Relaxed structures from a DFT study of O on N's site next to O on N's site in Si3N4 (P63/m)

They can include metastable forms and reference structures, such as a clean host or a free molecule. Learned potentials proposed many of the starting structures, and made any amorphous part.

A periodic cell (N94O2Si72), relaxed in r2SCAN:
168
Lattice="0 -13.173 0 11.4081 -6.5865 0 -3.8027 6.5865 11.6245" pbc="T T T"
N 8.63 -15.361 0.73
Si 5.411 -14.716 0.71
Si 10.031 -14.34 0.729
N 5.262 -12.992 0.708
N 8.995 -11.181 0.71
Si 7.416 -10.483 0.716
N 7.616 -8.769 0.724
N 4.819 -8.726 0.711
Si 1.594 -8.127 0.744
Si 9.207 -8.096 0.732
Si 6.233 -7.733 0.721
N 1.403 -6.4 0.74
Si 3.615 -3.956 0.733
N 3.836 -2.251 0.675
N 1.015 -2.214 0.697
Si 2.443 -1.243 0.65
N 1.429 -11.249 0.776
Si -0.15 -10.53 0.802
N 0.005 -8.802 0.754
N 9.05 -6.369 0.76
N 5.203 -4.64 0.752
N 3.935 -10.975 2.034
N 2.462 -13.514 2.086
Si 5.275 -12.027 2.149
Si 7.818 -15.851 2.181
N 6.233 -15.154 2.177
N 9.951 -13.356 2.161
Si 2.406 -11.799 2.151
Si 9.809 -11.636 2.17
N 6.656 -11.007 2.179
Si 4.034 -9.264 2.161
N 2.417 -8.602 2.205
N 10.038 -8.549 2.186
N 6.221 -6.796 2.183
Si 1.377 -5.432 2.179
Si 9.026 -5.431 2.226
Si 6.041 -5.078 2.198
N -0.003 -4.396 2.166
N 2.786 -4.423 2.179
N 7.636 -4.394 2.2
Si 0.206 -2.685 2.16
N 10.469 -17.609 2.293
N 8.615 -15.348 3.64
Si 5.394 -14.692 3.626
Si 9.971 -14.261 3.628
N 5.218 -12.961 3.619
N 8.998 -11.179 3.639
Si 7.414 -10.489 3.643
N 4.824 -8.756 3.621
N 7.609 -8.776 3.642
N -0.059 -8.678 3.629
Si 1.574 -8.087 3.645
Si 9.199 -8.101 3.645
Si 6.226 -7.742 3.635
N 1.404 -6.363 3.633
N 5.17 -4.638 3.631
Si 3.594 -3.931 3.63
N 1.011 -2.202 3.612
N 3.816 -2.221 3.627
Si 2.422 -1.214 3.579
N 9.005 -6.379 3.674
Si -0.356 -10.352 3.8
Si 2.358 -11.715 4.418
O 1.108 -10.703 4.401
N 3.786 -10.957 5.023
N 2.334 -0.186 4.994
Si 5.183 -11.998 5.074
N 6.593 -10.995 5.091
Si 3.995 -9.237 5.073
N 2.447 -8.475 5.092
N -1.451 -6.761 5.094
N 6.182 -6.796 5.093
Si 1.376 -5.42 5.087
Si 8.909 -5.436 5.134
Si 5.971 -5.074 5.097
Si -1.596 -5.039 5.1
N -0.002 -4.379 5.094
N 2.775 -4.399 5.084
N 7.545 -4.387 5.096
Si 0.205 -2.666 5.08
Si 7.795 -2.676 5.094
N -1.38 -1.965 5.097
N 6.22 -1.953 5.086
N -1.172 2.233 5.202
N 8.605 -15.336 6.539
N 5.189 -12.942 6.533
N -0.007 -8.774 6.534
N 4.818 -8.78 6.532
N 7.594 -8.784 6.548
Si 1.586 -8.084 6.537
Si -1.396 -7.732 6.53
Si 6.213 -7.748 6.542
N 1.389 -6.364 6.542
N 5.14 -4.609 6.545
Si 3.567 -3.877 6.537
N 3.776 -2.154 6.515
N 1.011 -2.145 6.525
Si 5.376 -1.496 6.533
Si 2.397 -1.096 6.496
N 8.975 -11.182 6.555
Si -0.256 -10.482 6.605
Si 7.384 -10.498 6.558
Si 9.185 -8.11 6.553
N 8.974 -6.391 6.573
O 1.244 -11.158 6.814
Si 5.164 -12.007 7.999
N 3.772 -10.97 7.977
N 6.576 -10.998 8.016
Si 4.002 -9.257 7.985
N 2.422 -8.548 7.984
N -1.413 -6.785 7.982
N 6.176 -6.795 7.993
Si 1.373 -5.419 7.993
Si -1.595 -5.058 8.001
Si 5.986 -5.068 7.99
N -0.006 -4.377 7.989
N 2.765 -4.383 7.991
N 7.575 -4.389 7.99
Si 0.209 -2.66 7.984
Si 7.796 -2.671 7.984
N -1.381 -1.969 8
N 6.213 -1.956 7.984
N 2.37 -0.182 7.975
Si -2.455 1.154 8.021
Si 2.188 1.532 8.048
N -1.068 2.185 8.048
N -0.002 -8.791 9.433
N 4.824 -8.776 9.438
Si 1.59 -8.109 9.44
Si -1.385 -7.751 9.418
Si 6.221 -7.749 9.444
N 1.418 -6.381 9.439
N 5.161 -4.62 9.446
Si 3.584 -3.899 9.442
N 1.014 -2.161 9.438
N 3.798 -2.183 9.43
Si 5.388 -1.506 9.444
Si 2.416 -1.144 9.43
N -2.795 4.409 9.432
Si 7.395 -10.508 9.478
N 7.6 -8.791 9.456
N -2.429 -4.625 9.462
Si -2.217 -1.53 9.457
N -2.415 0.191 9.462
N 5.21 0.22 9.458
N 1.376 1.972 9.505
Si -0.216 2.663 9.477
Si 5.21 -12.014 10.926
N 3.823 -10.982 10.911
Si 4.024 -9.268 10.895
N 2.441 -8.571 10.882
N -1.393 -6.816 10.872
N 6.191 -6.804 10.899
Si 1.393 -5.434 10.892
Si -1.58 -5.087 10.907
Si 6.01 -5.078 10.889
N 0.009 -4.399 10.872
N 2.783 -4.393 10.9
N 7.601 -4.407 10.882
Si 0.214 -2.678 10.891
Si 7.802 -2.691 10.877
N -1.379 -1.985 10.908
N 6.227 -1.965 10.894
N 2.418 -0.205 10.891
Si -2.428 1.137 10.911
Si 2.233 1.514 10.926
N -1.018 2.145 10.921
N 6.623 -11.012 10.956
